Relaxed crystal structures

TiFe6Ge6 (P6/mmm), relaxed in r2SCAN:
{"group": "P6/mmm", "cell": {"a": 5.024, "c": 8.077}, "sites": [["Ti", "1a", 0, 0, 0], ["Fe", "6i", 0.5, 0, 0.2494], ["Ge", "2c", "1/3", "2/3", 0], ["Ge", "2d", "1/3", "2/3", 0.5], ["Ge", "2e", 0, 0, 0.3307]]}

FeGa2Ge (P42/mnm), relaxed in r2SCAN:
{"group": "P4_2/mnm", "cell": {"a": 6.098, "c": 6.795}, "sites": [["Fe", "4f", 0.3373, 0.3373, 0], ["Ge", "4c", 0, 0.5, 0], ["Ga", "8j", 0.1538, 0.1538, 0.263]]}

MnFePt2 (P4/mmm), relaxed in r2SCAN:
{"group": "P4/mmm", "cell": {"a": 3.957, "c": 3.647}, "sites": [["Fe", "1a", 0, 0, 0], ["Mn", "1c", 0.5, 0.5, 0], ["Pt", "2e", 0, 0.5, 0.5]]}

MnFePt2 (I4/mmm), relaxed in r2SCAN:
{"group": "I4/mmm", "cell": {"a": 3.972, "c": 7.25}, "sites": [["Fe", "2a", 0, 0, 0], ["Mn", "2b", 0, 0, 0.5], ["Pt", "4d", 0, 0.5, 0.25]]}

MnFePd2 (I4/mmm), relaxed in r2SCAN:
{"group": "I4/mmm", "cell": {"a": 4.107, "c": 6.827}, "sites": [["Fe", "2a", 0, 0, 0], ["Mn", "2b", 0, 0, 0.5], ["Pd", "4d", 0, 0.5, 0.25]]}

Zr2MnFe3 (P63/mmc), relaxed in r2SCAN:
{"group": "P6_3/mmc", "cell": {"a": 5.009, "c": 8.428}, "sites": [["Zr", "4f", "1/3", "2/3", 0.064], ["Mn", "2a", 0, 0, 0], ["Fe", "6h", 0.8326, 0.6652, 0.25]]}

Mn4Fe2GaGe (P-4m2), relaxed in r2SCAN:
{"group": "P-4m2", "cell": {"a": 3.671, "c": 7.665}, "sites": [["Ga", "1a", 0, 0, 0], ["Mn", "1b", 0.5, 0.5, 0], ["Ge", "1c", 0.5, 0.5, 0.5], ["Mn", "1d", 0, 0, 0.5], ["Mn", "2g", 0, 0.5, 0.2475], ["Fe", "2g", 0, 0.5, 0.7517]]}

Mn2FeZn (I-4m2), relaxed in r2SCAN:
{"group": "I-4m2", "cell": {"a": 3.733, "c": 7.54}, "sites": [["Zn", "2a", 0, 0, 0], ["Mn", "2b", 0, 0, 0.5], ["Mn", "2c", 0, 0.5, 0.25], ["Fe", "2d", 0, 0.5, 0.75]]}

Mn6Fe3NiGa2 (I-4m2), relaxed in r2SCAN:
{"group": "I-4m2", "cell": {"a": 3.671, "c": 22.647}, "sites": [["Ni", "2a", 0, 0, 0], ["Mn", "2b", 0, 0, 0.5], ["Ga", "4e", 0, 0, 0.3332], ["Mn", "4e", 0, 0, 0.1664], ["Mn", "4f", 0, 0.5, 0.0808], ["Mn", "2d", 0, 0.5, 0.75], ["Fe", "2c", 0, 0.5, 0.25], ["Fe", "4f", 0, 0.5, 0.919]]}

Mn6Fe3InGa2 (Imm2), relaxed in r2SCAN:
{"group": "Imm2", "cell": {"a": 3.676, "b": 4.018, "c": 22.84}, "sites": [["Mn", "2a", 0, 0, 0], ["Mn", "2a", 0, 0, 0.3217], ["Mn", "2a", 0, 0, 0.6611], ["Mn", "2b", 0, 0.5, 0.0816], ["Mn", "2b", 0, 0.5, 0.4104], ["Mn", "2b", 0, 0.5, 0.7423], ["Fe", "2a", 0, 0, 0.1621], ["Fe", "2a", 0, 0, 0.5026], ["Fe", "2a", 0, 0, 0.8227], ["In", "2b", 0, 0.5, 0.9118], ["Ga", "2b", 0, 0.5, 0.2417], ["Ga", "2b", 0, 0.5, 0.581]]}

VFeNi2 (P4/mmm), relaxed in r2SCAN:
{"group": "P4/mmm", "cell": {"a": 3.521, "c": 3.659}, "sites": [["Fe", "1a", 0, 0, 0], ["V", "1c", 0.5, 0.5, 0], ["Ni", "2e", 0, 0.5, 0.5]]}
